Relaxed structures from a DFT study of interstitial H in amorphous In-Ga-Zn oxide (In:Ga:Zn = 2:2:1)

They can include metastable forms and reference structures, such as a clean host or a free molecule. Learned potentials proposed many of the starting structures, and made any amorphous part.

A periodic cell (Ga28HIn28O98Zn14, charge +1), relaxed in r2SCAN:
169
Lattice="12.855 0 0 0 12.855 0 0 0 12.855" pbc="T T T"
O 2.018 12.485 0.012
Ga 12.428 6.599 0.124
O 5.512 3.712 0.174
O 10.837 7.547 0.331
Zn 7.849 9.676 0.285
O 1.156 7.413 0.387
O 9.68 4.677 0.461
O 8.403 2.262 0.634
In 7.508 4.533 0.798
O 8.152 11.63 0.761
Ga 0.448 3.654 0.85
O 11.619 2.721 0.978
O 3.677 1.084 1.123
O 3.272 9.117 1.082
O 5.825 9.927 1.101
O 0.935 10.277 1.278
O 12.73 0.266 1.426
O 10.988 10.746 1.406
In 6.084 11.929 1.378
Ga 1.869 0.752 1.558
In 5.303 2.239 1.618
O 12.691 5.28 1.613
Ga 1.385 8.576 1.844
O 3.352 4.964 1.886
O 1.482 2.628 1.99
O 8.455 8.906 1.958
Zn 10.773 4.922 2.052
O 7.545 6.135 2.132
Ga 12.683 11.389 2.14
In 10.589 8.479 2.202
Ga 11.537 1.34 2.331
O 9.861 0.595 2.527
O 6.566 0.782 2.493
Ga 4.413 9.626 2.498
O 6.926 3.544 2.648
In 9.29 11.392 2.622
Ga 7.119 7.849 2.695
In 8.351 1.983 2.861
O 5.291 8.01 2.908
Zn 4.082 6.422 3.025
O 12.587 8.551 2.976
O 4.755 11.488 3.049
Ga 2.716 3.427 3.185
Zn 0.989 5.878 3.162
O 10.403 6.537 3.218
O 2.161 7.435 3.205
O 1.935 12.8 3.193
O 9.731 3.674 3.313
O 4.349 2.656 3.474
O 10.093 9.819 3.838
In 8.575 5.466 3.872
O 3.043 9.887 3.901
O 7.689 11.503 3.941
O 12.265 11.742 3.88
O 11.967 1.857 4.036
Ga 3.083 11.759 4.196
O 2.317 4.854 4.316
In 6.021 12.851 4.391
In 5.916 3.634 4.537
O 12.598 5.137 4.549
O 7.746 7.479 4.499
O 5.116 5.701 4.628
Ga 2.159 8.52 4.766
In 12.003 9.895 4.776
In 0.557 0.528 4.866
O 7.278 1.776 4.858
O 1.77 2.419 4.894
Ga 11.338 6.424 4.896
In 10.934 3.34 5.1
Zn 9.213 8.583 5.08
O 4.155 0.054 5.377
O 7.418 4.808 5.541
Ga 1.052 4.059 5.639
O 10.046 5.3 5.62
O 1.776 11.82 5.585
O 11.1 8.038 5.671
Ga 8.128 11.364 5.73
O 3.379 7.618 5.795
Zn 3.33 1.818 5.934
O 0.779 9.055 5.866
O 9.384 12.747 5.988
In 3.635 5.465 6.069
In 6.496 6.745 6.11
Ga 8.357 1.43 6.311
O 4.832 3.104 6.277
O 6.542 12.057 6.348
O 8.54 9.759 6.446
O 9.423 2.919 6.521
O 12.41 3.417 6.628
O 11.329 10.49 6.789
Zn 4.745 11.722 6.94
Ga 8.732 4.741 6.979
O 1.996 4.845 7.04
O 12.762 0.24 7.054
O 5.747 8.391 7.251
Ga 12.3 8.419 7.324
Ga 3.881 8.549 7.295
In 1.246 11.202 7.425
O 8.17 6.587 7.497
O 12.717 6.646 7.522
O 3.484 10.327 7.544
In 10.804 12.566 7.542
O 2.269 1.821 7.621
O 5.104 5.462 7.678
Ga 5.715 3.681 7.803
Ga 9.802 9.79 7.774
Zn 11.904 4.937 7.944
O 8.033 1.134 8.067
In 0.218 2.087 8.244
O 7.5 3.945 8.282
Zn 1.538 6.295 8.343
O 10.629 8.27 8.384
O 10.034 4.998 8.511
O 3.112 7.486 8.545
O 0.428 9.592 8.497
O 10.8 1.515 8.702
Ga 9.544 6.826 8.712
O 4.832 12.415 8.833
H 6.773 6.265 8.931
O 9.864 11.254 8.93
Ga 6.423 8.644 8.972
In 3.499 1.239 9.062
O 5.309 2.396 9.109
In 9.048 2.706 9.136
O 8.111 9.241 9.143
O 0.17 4.005 9.21
O 2.058 12.031 9.241
In 6.61 0.485 9.325
O 6.385 6.83 9.631
In 4.212 6.296 9.78
In 3.644 10.729 9.786
O 5.045 9.219 10.032
Ga 8.625 10.659 10.176
O 0.203 1.563 10.328
O 1.829 6.087 10.315
Ga 0.314 9.71 10.331
Zn 11.208 1.408 10.62
O 9.475 6.901 10.629
O 7.533 1.932 10.661
O 4.312 4.484 10.724
O 7.498 11.961 10.673
Ga 0.71 4.688 10.778
In 1.236 0.006 11.006
O 3.187 1.138 11.035
O 10.16 3.156 10.995
In 6.096 3.441 10.962
O 12.245 8.311 10.999
O 2.063 9.545 11.006
O 12.56 11.331 11.054
Zn 10.123 5.132 11.328
Zn 7.502 6.783 11.346
Zn 2.081 7.63 11.52
Ga 10.513 8.248 11.454
O 7.534 4.907 11.57
O 9.632 9.915 11.614
O 12.066 5.361 11.687
O 4.006 7.028 11.863
O 4.133 11.165 11.859
O 10.169 0.478 11.964
O 6.971 8.417 12.021
In 8.007 0.515 12.244
O 1.583 4.036 12.31
In 4.936 8.961 12.257
In 10.962 11.471 12.338
Ga 3.982 0.166 12.361
O 5.858 0.528 12.69
In 3.615 4.928 12.681
Ga 10.017 2.866 12.831
Zn 2.363 10.527 12.815

A periodic cell (Ga28HIn28O98Zn14, charge +1), relaxed in HSE06:
169
Lattice="12.855 0 0 0 12.855 0 0 0 12.855" pbc="T T T"
O 2.009 12.497 0.019
Ga 12.423 6.592 0.144
O 5.504 3.69 0.165
O 10.846 7.558 0.325
Zn 7.824 9.661 0.31
O 1.138 7.427 0.386
O 9.669 4.67 0.467
O 8.412 2.239 0.636
Ga 0.445 3.66 0.844
In 7.5 4.529 0.81
O 8.159 11.621 0.776
O 11.619 2.726 0.979
O 3.693 1.062 1.134
O 3.279 9.12 1.079
O 5.815 9.944 1.08
O 0.957 10.29 1.324
O 11.003 10.778 1.397
In 6.105 11.924 1.396
O 12.755 0.298 1.468
Ga 1.888 0.76 1.583
In 5.333 2.205 1.594
O 12.684 5.278 1.618
O 3.4 5.035 1.832
Ga 1.373 8.576 1.846
O 1.529 2.666 1.965
O 8.455 8.859 1.954
Zn 10.762 4.907 2.064
Ga 12.689 11.414 2.144
O 7.528 6.102 2.163
In 10.58 8.46 2.202
Ga 11.537 1.356 2.348
O 9.866 0.605 2.538
O 6.571 0.772 2.505
Ga 4.417 9.642 2.491
O 6.932 3.519 2.637
In 9.315 11.409 2.618
Ga 7.127 7.822 2.714
In 8.352 1.975 2.867
O 5.307 8.037 2.904
Ga 2.815 3.576 3.002
Zn 4.092 6.481 3.028
O 12.57 8.523 2.958
O 4.774 11.484 3.054
Zn 0.944 5.904 3.204
O 10.387 6.526 3.224
O 2.151 7.442 3.211
O 1.94 12.797 3.208
O 9.726 3.665 3.329
O 4.356 2.709 3.413
O 10.095 9.812 3.812
In 8.574 5.45 3.888
O 3.057 9.895 3.909
O 7.722 11.517 3.936
O 12.276 11.727 3.89
O 11.95 1.852 4.057
Ga 3.082 11.762 4.214
O 2.29 4.803 4.272
In 6.028 12.834 4.394
In 5.912 3.626 4.523
O 7.739 7.459 4.514
O 12.583 5.141 4.574
O 5.098 5.69 4.617
O 7.282 1.762 4.849
Ga 2.161 8.536 4.765
In 11.992 9.883 4.767
In 0.553 0.518 4.879
Ga 11.313 6.416 4.904
O 1.707 2.344 5.007
In 10.926 3.33 5.12
Zn 9.202 8.589 5.069
O 4.162 0.047 5.373
O 7.407 4.795 5.537
Ga 1.049 4.006 5.62
O 10.03 5.288 5.62
O 1.772 11.814 5.607
O 11.088 8.032 5.664
Ga 8.136 11.369 5.726
O 3.373 7.625 5.789
O 0.756 9.03 5.836
Zn 3.315 1.817 5.952
In 3.623 5.475 6.045
O 9.378 12.75 6.019
In 6.493 6.719 6.123
Ga 8.345 1.429 6.311
O 4.861 3.068 6.263
O 6.541 12.038 6.326
O 8.546 9.767 6.437
O 9.409 2.916 6.518
O 12.395 3.417 6.645
O 11.322 10.491 6.77
Ga 8.728 4.733 6.987
O 1.993 4.846 6.992
Zn 4.749 11.734 6.951
O 12.758 0.233 7.092
O 5.748 8.375 7.247
Ga 12.304 8.425 7.315
Ga 3.889 8.549 7.288
O 8.16 6.571 7.504
O 12.715 6.659 7.549
In 1.246 11.243 7.451
In 10.805 12.565 7.549
O 5.119 5.453 7.625
O 3.503 10.322 7.56
O 2.287 1.814 7.682
Ga 5.724 3.676 7.785
Ga 9.812 9.793 7.753
Zn 11.912 4.934 7.947
O 7.98 1.154 8.058
In 0.239 2.091 8.246
O 7.505 3.94 8.29
Zn 1.546 6.277 8.328
O 10.619 8.271 8.365
O 10.039 5.009 8.505
O 3.132 7.458 8.518
O 0.419 9.623 8.48
O 10.76 1.504 8.705
Ga 9.547 6.825 8.7
O 4.836 12.436 8.844
H 6.766 6.28 8.915
O 9.865 11.247 8.915
Ga 6.412 8.65 8.966
In 3.53 1.266 9.101
O 5.318 2.423 9.123
In 9.027 2.684 9.137
O 8.092 9.251 9.14
O 0.187 4.003 9.218
In 6.611 0.485 9.346
O 2.06 12.013 9.267
O 6.375 6.833 9.618
In 4.214 6.32 9.787
In 3.646 10.731 9.788
O 5.037 9.222 10.031
Ga 8.631 10.656 10.164
O 0.19 1.532 10.308
O 1.837 6.092 10.309
Ga 0.316 9.726 10.316
Zn 11.195 1.403 10.612
O 9.479 6.9 10.622
O 7.522 1.926 10.672
O 4.342 4.511 10.711
O 7.521 11.97 10.666
Ga 0.714 4.706 10.778
In 1.243 0.01 11.012
O 10.142 3.149 11
In 6.111 3.455 10.963
O 12.24 8.331 10.974
O 2.056 9.547 11.001
O 3.192 1.133 11.055
O 12.571 11.333 11.07
Zn 10.133 5.128 11.329
Zn 7.507 6.795 11.325
Ga 10.521 8.247 11.444
Zn 2.065 7.637 11.521
O 7.509 4.92 11.602
O 9.639 9.911 11.596
O 12.073 5.367 11.694
O 3.998 7.035 11.857
O 4.118 11.164 11.851
O 10.164 0.449 11.954
O 6.949 8.41 12.031
In 8.014 0.501 12.248
O 1.587 4.064 12.313
In 4.929 8.967 12.255
In 10.957 11.453 12.321
Ga 3.98 0.15 12.373
In 3.63 4.941 12.638
O 5.866 0.501 12.706
Ga 10.01 2.869 12.835
Zn 2.349 10.53 12.819

A periodic cell (Ga28HIn28O98Zn14, net moment 1 μB), relaxed in r2SCAN:
169
Lattice="12.855 0 0 0 12.855 0 0 0 12.855" pbc="T T T"
Ga 12.386 6.579 0.107
O 5.454 3.712 0.172
O 10.825 7.565 0.341
Zn 7.812 9.654 0.288
O 1.121 7.398 0.362
O 8.446 2.255 0.587
O 9.566 4.81 0.656
O 8.128 11.608 0.731
In 7.436 4.639 0.829
Ga 0.395 3.659 0.86
O 11.56 2.773 0.956
O 3.673 1.085 1.097
O 3.242 9.121 1.065
O 5.781 9.948 1.061
O 0.904 10.279 1.228
In 6.053 11.948 1.306
O 12.7 0.306 1.39
O 10.96 10.735 1.374
Ga 1.854 0.778 1.534
In 5.297 2.24 1.61
O 12.659 5.299 1.621
Ga 1.379 8.578 1.801
O 3.348 4.979 1.873
O 1.47 2.646 1.979
O 8.435 8.944 2.003
Zn 10.755 4.962 2.14
Ga 12.658 11.42 2.068
O 7.448 6.162 2.249
In 10.574 8.489 2.21
Ga 11.482 1.367 2.277
O 9.831 0.581 2.527
O 6.564 0.766 2.456
Ga 4.388 9.658 2.471
O 6.894 3.534 2.615
In 9.259 11.374 2.606
In 8.344 2.005 2.793
Ga 7.097 7.894 2.767
O 5.265 8.061 2.919
Zn 4.106 6.435 2.998
O 12.593 8.542 2.951
O 4.729 11.511 3.009
Ga 2.729 3.477 3.126
Zn 0.97 5.912 3.155
O 2.171 7.444 3.174
O 1.926 12.823 3.169
O 10.371 6.59 3.302
O 9.687 3.698 3.37
O 4.331 2.663 3.459
O 12.267 11.753 3.812
In 8.559 5.505 3.936
O 10.123 9.827 3.853
O 3.024 9.907 3.885
O 7.668 11.465 3.943
O 11.943 1.882 3.983
Ga 3.042 11.771 4.193
O 2.293 4.858 4.293
In 5.996 12.826 4.355
In 5.919 3.646 4.522
O 12.595 5.179 4.544
O 5.121 5.693 4.586
O 7.715 7.531 4.573
Ga 2.196 8.506 4.742
In 12.084 9.902 4.706
In 0.531 0.556 4.819
O 7.214 1.774 4.817
O 1.744 2.417 4.887
Ga 11.337 6.447 4.958
In 10.915 3.329 5.104
Zn 9.211 8.603 5.095
O 4.126 0.035 5.365
Ga 1.037 4.057 5.617
O 7.426 4.822 5.581
O 1.702 11.805 5.561
O 10.092 5.3 5.7
O 11.146 8.095 5.71
Ga 8.118 11.384 5.732
O 3.388 7.608 5.793
O 0.796 8.988 5.837
Zn 3.315 1.827 5.906
O 9.352 12.798 5.915
In 3.631 5.454 6.012
In 6.489 6.718 6.223
Ga 8.289 1.465 6.269
O 4.825 3.09 6.25
O 6.511 12.034 6.33
O 9.402 2.897 6.475
O 8.714 9.85 6.484
O 12.398 3.441 6.622
O 11.58 10.786 6.677
Zn 4.71 11.694 6.931
O 12.742 0.38 7.008
O 2.025 4.794 7.015
Ga 8.768 4.776 7.061
Ga 12.41 8.305 7.297
O 5.73 8.419 7.28
Ga 3.855 8.53 7.315
O 8.312 6.649 7.4
In 1.074 11.252 7.399
O 12.773 6.546 7.472
O 3.46 10.308 7.549
In 10.748 12.796 7.476
O 2.277 1.839 7.612
O 5.095 5.467 7.593
Ga 10.174 10.003 7.578
Ga 5.709 3.694 7.77
Zn 11.824 4.912 7.942
O 8.063 1.085 8.033
O 7.477 3.906 8.217
In 0.241 2.126 8.254
O 10.684 8.43 8.342
Zn 1.594 6.161 8.373
O 0.419 9.538 8.467
O 10.002 4.653 8.598
O 3.129 7.434 8.568
O 10.82 1.581 8.736
Ga 9.122 7.515 8.754
O 9.888 11.32 8.832
O 4.806 12.425 8.814
In 3.515 1.272 9.044
O 5.322 2.396 9.081
In 9.027 2.701 9.119
Ga 6.306 8.537 9.062
O 0.191 4.029 9.209
O 8.071 9.089 9.182
O 1.982 12.023 9.197
In 6.615 0.458 9.29
H 11.746 6.302 9.424
O 6.343 6.826 9.677
In 4.339 6.265 9.762
In 3.588 10.748 9.765
Ga 8.672 10.633 10.049
O 5.034 9.316 10.108
O 0.192 1.593 10.346
O 1.805 6.065 10.334
Ga 0.307 9.645 10.311
Zn 10.459 5.126 10.514
O 9.449 6.935 10.527
O 7.532 1.906 10.62
O 7.52 11.902 10.589
Zn 11.196 1.454 10.676
O 4.266 4.432 10.692
Ga 0.734 4.654 10.806
In 1.202 -0.001 10.978
O 3.143 1.151 11.003
O 10.175 3.19 11.005
In 6.08 3.42 10.961
O 12.218 8.253 10.985
O 2.05 9.515 10.987
O 12.569 11.274 11.017
Zn 7.455 6.701 11.26
Zn 2.096 7.602 11.508
Ga 10.481 8.2 11.462
O 9.623 9.877 11.52
O 7.48 4.844 11.608
O 12.046 5.287 11.701
O 10.14 0.337 11.821
O 4.067 11.214 11.844
O 3.988 6.987 11.882
O 6.971 8.293 12.145
In 8.046 0.508 12.199
Ga 3.96 0.195 12.323
O 1.571 4.012 12.34
In 4.944 8.894 12.256
In 10.95 11.393 12.275
O 5.86 0.542 12.619
In 3.6 4.91 12.656
Ga 9.945 3.161 12.82
Zn 2.355 10.548 12.787
O 1.969 12.515 12.852

A periodic cell (Ga28HIn28O98Zn14, net moment 1 μB), relaxed in HSE06:
169
Lattice="12.855 0 0 0 12.855 0 0 0 12.855" pbc="T T T"
Ga 12.376 6.569 0.123
O 5.442 3.69 0.166
O 10.829 7.575 0.334
Zn 7.78 9.638 0.322
O 1.099 7.406 0.362
O 8.455 2.217 0.595
O 9.551 4.779 0.676
O 8.129 11.599 0.747
In 7.429 4.634 0.849
Ga 0.397 3.658 0.856
O 11.565 2.773 0.967
O 5.762 9.964 1.035
O 3.689 1.057 1.105
O 3.241 9.123 1.066
O 0.917 10.287 1.256
In 6.069 11.944 1.324
O 12.722 0.327 1.43
O 10.969 10.762 1.361
Ga 1.872 0.777 1.553
In 5.318 2.211 1.589
O 12.652 5.292 1.623
O 3.38 5.04 1.82
Ga 1.37 8.578 1.798
O 1.513 2.67 1.956
O 8.431 8.899 2.005
Ga 12.66 11.432 2.069
Zn 10.749 4.939 2.154
In 10.565 8.471 2.208
Ga 11.487 1.375 2.297
O 7.436 6.132 2.279
O 9.84 0.589 2.546
O 6.565 0.76 2.466
Ga 4.389 9.669 2.462
O 6.9 3.512 2.607
In 9.282 11.39 2.599
In 8.343 1.994 2.8
Ga 7.101 7.867 2.789
O 5.278 8.083 2.913
O 12.574 8.528 2.934
Ga 2.804 3.582 2.988
Zn 4.114 6.478 2.995
O 4.753 11.502 3.014
Zn 0.94 5.929 3.184
O 2.159 7.452 3.179
O 1.935 12.819 3.184
O 10.359 6.577 3.307
O 4.338 2.707 3.405
O 9.684 3.687 3.392
O 10.124 9.821 3.826
O 12.285 11.734 3.819
O 3.036 9.916 3.891
O 7.702 11.484 3.936
O 11.935 1.875 4.005
In 8.56 5.489 3.952
Ga 3.043 11.772 4.212
O 2.272 4.813 4.253
In 6.004 12.813 4.356
In 5.914 3.64 4.51
O 12.588 5.185 4.565
O 5.1 5.675 4.571
O 7.713 7.512 4.587
Ga 2.198 8.522 4.739
In 12.073 9.888 4.695
In 0.532 0.544 4.827
O 7.22 1.765 4.809
O 1.701 2.354 4.976
Ga 11.32 6.439 4.963
In 10.906 3.315 5.122
Zn 9.204 8.61 5.083
O 4.138 0.028 5.36
Ga 1.037 4.013 5.597
O 7.416 4.816 5.577
O 1.706 11.809 5.589
O 10.085 5.288 5.704
O 11.138 8.089 5.701
Ga 8.13 11.396 5.724
O 3.386 7.618 5.785
O 0.776 8.967 5.808
Zn 3.306 1.823 5.929
O 9.349 12.809 5.947
In 3.619 5.469 5.989
O 4.856 3.053 6.24
In 6.498 6.695 6.241
Ga 8.278 1.471 6.272
O 6.518 12.024 6.308
O 9.39 2.9 6.476
O 8.719 9.86 6.467
O 12.393 3.426 6.624
O 11.572 10.787 6.655
Zn 4.723 11.707 6.942
O 12.736 0.369 7.047
O 2.017 4.806 6.968
Ga 8.771 4.773 7.073
Ga 12.41 8.31 7.285
O 5.741 8.395 7.278
Ga 3.872 8.524 7.309
O 8.312 6.638 7.411
In 1.044 11.29 7.416
O 5.099 5.457 7.549
O 12.751 6.559 7.519
In 10.747 12.797 7.488
Ga 10.174 10.008 7.559
O 3.506 10.298 7.565
O 2.293 1.838 7.667
Ga 5.719 3.694 7.753
Zn 11.826 4.89 7.927
O 8.015 1.118 8.03
O 7.479 3.917 8.224
In 0.26 2.128 8.259
O 10.675 8.439 8.321
Zn 1.592 6.15 8.359
O 0.404 9.562 8.447
O 3.145 7.408 8.542
O 10.009 4.654 8.609
O 10.782 1.577 8.737
Ga 9.127 7.523 8.747
O 9.884 11.317 8.814
O 4.811 12.456 8.823
In 3.548 1.307 9.078
O 5.332 2.429 9.096
In 9.016 2.703 9.116
Ga 6.304 8.539 9.058
O 0.191 4.024 9.214
O 8.066 9.09 9.177
O 1.974 11.991 9.212
In 6.618 0.467 9.31
H 11.817 6.425 9.457
O 6.327 6.83 9.672
In 4.334 6.283 9.768
In 3.59 10.749 9.756
Ga 8.678 10.631 10.039
O 5.032 9.32 10.102
O 0.178 1.554 10.322
O 1.811 6.064 10.326
Ga 0.311 9.662 10.293
Zn 10.433 5.115 10.529
O 9.451 6.944 10.519
O 7.523 1.907 10.633
O 7.54 11.911 10.578
Zn 11.181 1.446 10.666
O 4.291 4.455 10.687
Ga 0.723 4.676 10.801
O 3.146 1.143 11.015
O 10.158 3.178 11.02
In 6.093 3.435 10.968
O 12.216 8.275 10.961
O 2.044 9.512 10.976
O 12.576 11.276 11.03
In 1.212 12.851 10.975
Zn 7.45 6.714 11.249
Zn 2.077 7.605 11.508
Ga 10.491 8.202 11.451
O 9.638 9.878 11.497
O 7.456 4.862 11.646
O 12.039 5.306 11.692
O 10.136 0.318 11.821
O 4.046 11.213 11.825
O 3.978 6.997 11.872
O 6.95 8.297 12.143
In 8.05 0.493 12.199
In 4.936 8.9 12.242
Ga 3.958 0.178 12.33
O 1.563 4.038 12.337
In 10.948 11.381 12.26
O 5.865 0.51 12.631
In 3.606 4.919 12.619
Ga 9.937 3.14 12.832
Zn 2.341 10.547 12.783
O 1.959 12.525 12.853

A periodic cell (Ga28HIn28O98Zn14, charge -1), relaxed in r2SCAN:
169
Lattice="12.855 0 0 0 12.855 0 0 0 12.855" pbc="T T T"
Ga 10.033 2.898 0.037
Ga 12.417 6.609 0.114
O 5.431 3.775 0.156
Zn 7.812 9.7 0.304
O 1.141 7.428 0.372
O 10.832 7.557 0.393
O 9.699 4.701 0.523
O 8.408 2.275 0.638
Ga 0.445 3.6 0.816
In 7.505 4.59 0.823
O 8.076 11.661 0.759
O 11.647 2.633 0.97
O 0.873 10.285 1.044
O 3.247 9.157 1.094
O 5.761 9.999 1.054
O 3.681 0.959 1.162
In 6.008 11.996 1.337
O 12.697 0.095 1.433
O 10.864 10.722 1.392
Ga 1.806 0.642 1.529
In 5.255 2.251 1.558
O 12.74 5.243 1.574
O 3.24 5.389 1.714
Ga 1.41 8.66 1.774
O 1.488 2.55 1.95
O 8.432 8.961 1.999
Zn 10.832 4.977 2.1
O 7.561 6.163 2.202
Ga 12.587 11.131 2.174
Ga 11.543 1.218 2.319
In 10.562 8.531 2.257
O 9.822 0.585 2.544
O 6.543 0.809 2.468
Ga 4.401 9.677 2.488
O 6.871 3.54 2.595
In 9.196 11.391 2.62
Zn 1.445 5.726 2.761
Ga 7.156 7.88 2.789
In 8.337 2.015 2.851
Zn 4.307 6.439 2.887
O 5.332 8.101 2.922
O 12.544 9.079 2.919
O 4.74 11.519 3.059
O 1.948 7.542 3.208
O 1.975 0.064 3.251
O 9.719 3.712 3.276
O 10.503 6.597 3.254
O 4.32 2.643 3.416
Ga 2.545 3.011 3.435
In 8.641 5.517 3.929
O 2.998 9.936 3.871
O 10.011 9.864 3.903
O 7.613 11.49 3.947
O 12.236 11.792 3.865
O 12 1.85 3.978
O 2.323 4.702 4.213
Ga 3.075 11.793 4.211
In 6.003 0.023 4.377
In 5.898 3.649 4.498
O 12.596 5.031 4.481
O 5.135 5.674 4.494
O 7.764 7.478 4.58
Ga 2.078 8.586 4.745
O 7.24 1.784 4.832
In 0.492 0.488 4.896
In 11.909 10.012 4.864
O 1.726 2.347 5.007
In 10.993 3.352 5.036
Ga 11.468 6.389 4.962
Zn 9.252 8.541 5.18
O 4.155 0.063 5.396
O 7.431 4.81 5.531
Ga 1.011 4.138 5.636
O 10.104 5.291 5.605
O 11.152 8.051 5.634
O 1.784 11.848 5.607
O 3.34 7.672 5.726
Ga 8.105 11.344 5.721
In 3.644 5.536 5.904
O 0.755 9.176 5.895
O 9.359 12.727 5.944
Zn 3.325 1.774 6.051
O 4.817 3.061 6.228
Ga 8.339 1.412 6.277
O 9.436 2.859 6.338
In 6.657 6.693 6.36
O 6.544 12.091 6.356
O 8.529 9.766 6.475
O 12.413 3.433 6.642
O 11.277 10.591 6.824
Zn 4.76 11.716 6.942
O 12.731 0.249 7.042
Ga 8.778 4.647 6.959
O 2.085 4.847 6.963
O 12.819 6.597 7.222
O 5.781 8.418 7.241
Ga 3.912 8.538 7.246
Ga 12.308 8.369 7.316
In 1.21 11.153 7.404
O 5.122 5.495 7.504
O 8.492 6.552 7.466
O 3.499 10.318 7.516
In 10.748 12.604 7.546
O 2.238 1.829 7.67
Ga 5.681 3.702 7.736
Ga 9.757 9.82 7.841
Zn 11.875 4.976 8.043
O 8.105 1.099 8.059
O 7.448 3.845 8.145
In 0.171 2.096 8.238
Zn 1.56 6.241 8.293
O 10.67 8.341 8.344
O 9.943 4.571 8.497
O 3.129 7.472 8.493
O 0.426 9.545 8.5
O 10.813 1.513 8.714
Ga 9.85 6.674 8.766
O 4.826 12.459 8.819
Ga 6.461 8.6 9.002
O 9.864 11.304 8.983
In 3.505 1.278 9.08
O 5.29 2.436 9.089
In 9.051 2.728 9.146
O 8.107 9.336 9.146
O 0.263 4.02 9.174
H 11.389 6.254 9.228
O 2.044 12.029 9.203
In 6.617 0.532 9.289
O 6.379 6.872 9.599
In 4.369 6.393 9.708
In 3.639 10.743 9.741
O 5.089 9.318 10.028
Ga 8.609 10.719 10.212
O 0.173 1.599 10.343
O 1.734 6.14 10.283
Ga 0.278 9.704 10.324
Zn 11.178 1.411 10.643
O 7.521 1.978 10.639
O 4.309 4.558 10.648
O 9.438 6.904 10.682
O 7.459 12.014 10.678
Ga 0.682 4.711 10.774
In 1.205 0.015 10.946
In 6.086 3.505 10.941
O 3.146 1.199 11.037
O 2.048 9.56 10.953
O 12.532 11.35 10.986
O 10.168 3.148 11.065
O 12.192 8.361 11.077
Zn 7.455 6.793 11.186
Zn 10.087 5.136 11.371
Zn 2.058 7.65 11.47
Ga 10.451 8.25 11.51
O 7.539 4.91 11.612
O 9.596 9.936 11.648
O 12.043 5.332 11.723
O 3.978 7.113 11.787
O 4.114 11.216 11.818
O 10.145 0.431 11.949
O 6.973 8.361 12.122
In 7.999 0.553 12.234
In 4.968 8.978 12.204
Ga 3.953 0.198 12.327
O 1.583 4.028 12.285
In 10.997 11.461 12.34
O 5.835 0.616 12.646
In 3.586 5.036 12.58
Zn 2.385 10.545 12.731
O 1.989 12.505 12.798
